Relaxed structures from a DFT study of N on O's site in amorphous In-Ga-Zn oxide (In:Ga:Zn = 1:2:1)

They can include metastable forms and reference structures, such as a clean host or a free molecule. Learned potentials proposed many of the starting structures, and made any amorphous part.

A periodic cell (Ga36In18NO98Zn18, charge -1), relaxed in HSE06:
171
Lattice="12.8322 0 0 0 12.8322 0 0 0 12.8322" pbc="T T T"
Zn 5.474 4.01 0.044
Ga 2.193 12.25 0.018
Zn 7.575 1.387 0.109
O 6.611 7.936 0.11
O 11.899 9.227 0.41
O 9.168 6.825 0.455
O 8.806 10.001 0.466
O 10.607 12.332 0.619
O 4.515 0.137 0.723
O 12.198 6.353 0.728
O 5.817 10.297 0.699
O 7.733 12.389 0.689
O 4.143 8.038 0.759
Ga 10.116 2.762 0.925
O 4.182 5.284 0.938
O 6.399 2.577 1.111
O 1.456 3.676 1.122
O 2.896 10.72 1.071
O 1.499 7.714 1.188
Ga 7.34 9.289 1.289
In 12.437 0.088 1.394
O 1.621 0.478 1.506
O 11.749 2.14 1.471
O 7.082 5.368 1.582
Ga 4.565 11.322 1.57
Ga 9.198 11.593 1.615
In 5.449 6.769 1.881
Zn 4.973 1.548 2.026
Ga 2.223 9.252 1.96
Zn 3.075 4.178 2.141
Ga 0.044 3.393 2.218
Ga 11.836 9.477 2.184
Ga 7.33 3.69 2.27
Zn 8.635 6.445 2.257
O 9.016 2.959 2.399
In 0.251 6.501 2.623
O 7.26 7.984 2.667
O 10.551 10.691 2.76
O 8.707 0.17 2.948
O 0.687 9.886 2.882
O 7.609 10.555 2.889
O 3.672 2.545 2.956
Zn 2.171 1.322 3.124
O 12.059 4.754 3.117
O 11.537 7.91 3.113
O 2.003 5.365 3.389
O 3.311 8.713 3.36
O 4.798 11.148 3.398
O 12.294 12.808 3.491
O 5.909 0.773 3.715
Ga 7.212 12.211 3.709
O 0.68 2.538 3.842
O 4.825 6.117 3.765
O 6.539 3.69 3.887
O 9.477 6.007 3.905
Ga 9.3 1.546 4.001
Ga 7.595 9.132 4.12
Zn 3.011 6.9 4.176
Ga 11.204 11.524 4.288
O 10.733 2.556 4.543
Zn 10.64 4.521 4.514
Ga 10.36 7.521 4.45
Ga 4.388 9.57 4.558
Ga 12.171 1.411 4.657
O 2.347 0.368 4.824
O 1.007 7.425 4.837
Zn 0.608 9.386 4.794
Ga 5.815 5.096 4.892
In 4.279 12.611 4.884
In 1.415 4.173 5.032
O 9.121 8.778 4.984
O 10.25 0.05 5.086
Ga 6.221 2.156 5.086
O 6.115 9.095 5.193
O 8.049 1.895 5.356
O 11.792 10.307 5.488
O 7.436 11.754 5.458
O 3.874 8.003 5.828
O 4.12 10.789 5.931
O 12.607 4.965 6.043
O 6.622 6.328 6.033
O 5.545 3.667 6.088
O 11.15 7.412 6.106
O 5.125 1.041 6.264
O 2.856 5.333 6.288
Ga 0.022 6.796 6.289
O 12.702 1 6.357
Ga 1.724 0.976 6.506
O 2.22 2.77 6.456
O 9.711 4.483 6.478
Ga 5.59 7.749 6.642
O 1.332 9.883 6.583
In 9.118 12.296 6.658
Zn 9.027 2.751 6.841
Zn 6.723 10.589 6.835
Zn 9.799 8.824 6.878
Zn 8.305 5.784 6.965
Ga 2.873 7.041 7.045
Ga 2.798 10.719 7.197
O 8.682 10.455 7.545
O 2.543 12.504 7.533
Ga 2.955 4.007 7.591
Zn 11.348 4.577 7.553
In 12.476 10.439 7.609
O 1.204 7.191 7.762
O 9.343 1.153 7.882
Ga 6.012 3.548 7.85
O 6.264 8.954 7.937
O 8.762 7.396 7.968
O 10.981 11.861 7.972
Ga 5.236 0.578 8.066
O 4.391 6.972 8.089
O 6.044 11.792 8.241
In 11.632 0.94 8.346
O 7.45 4.547 8.273
O 6.559 1.868 8.404
O 11.1 9.099 8.459
O 4.404 3.786 8.645
O 11.664 3.051 8.736
O 0.926 1.341 8.785
O 3.328 9.965 8.796
O 1.643 4.38 8.859
O 11.754 5.954 8.865
Ga 7.534 8.25 9.128
Zn 5.181 10.392 9.215
In 9.798 10.62 9.345
Ga 0.603 2.996 9.428
O 4.099 0.748 9.486
In 10.321 7.296 9.518
O 0.628 11.209 9.455
In 0.82 6.152 9.594
In 8.046 1.188 9.683
In 2.153 12.757 9.696
Ga 4.646 7.144 9.879
O 9.02 2.958 10.004
Ga 7.956 4.434 10.068
O 6.433 7.271 10.197
O 8.859 8.93 10.235
O 11.227 0.884 10.484
Zn 4.689 4.251 10.511
O 9.058 5.866 10.54
Ga 2.527 9.752 10.497
O 8.767 12.204 10.541
O 3.692 5.875 10.738
In 10.907 2.927 10.908
O 6.002 10.111 10.916
O 3.85 8.494 10.979
O 10.915 10.823 11.118
O 0.209 3.265 11.168
O 0.917 9.181 11.221
Ga 12.752 10.751 11.162
O 2.944 11.382 11.216
O 6.558 0.754 11.278
N 6.548 4.554 11.314
O 11.194 7.458 11.427
In 4.477 1.1 11.515
O 1.18 6.578 11.509
O 2.323 0.95 11.662
Ga 10.287 12.698 11.679
In 7.12 11.516 11.817
O 3.968 3.052 11.932
In 7.519 6.359 11.973
Zn 10.175 9.12 12.22
Zn 1.788 2.719 12.329
Ga 5.176 8.989 12.268
O 9.45 1.672 12.417
Ga 0.08 7.788 12.491
O 0.395 11.86 12.525
O 10.454 4.178 12.577
Ga 10.675 6.027 12.631
In 2.964 6.609 12.582
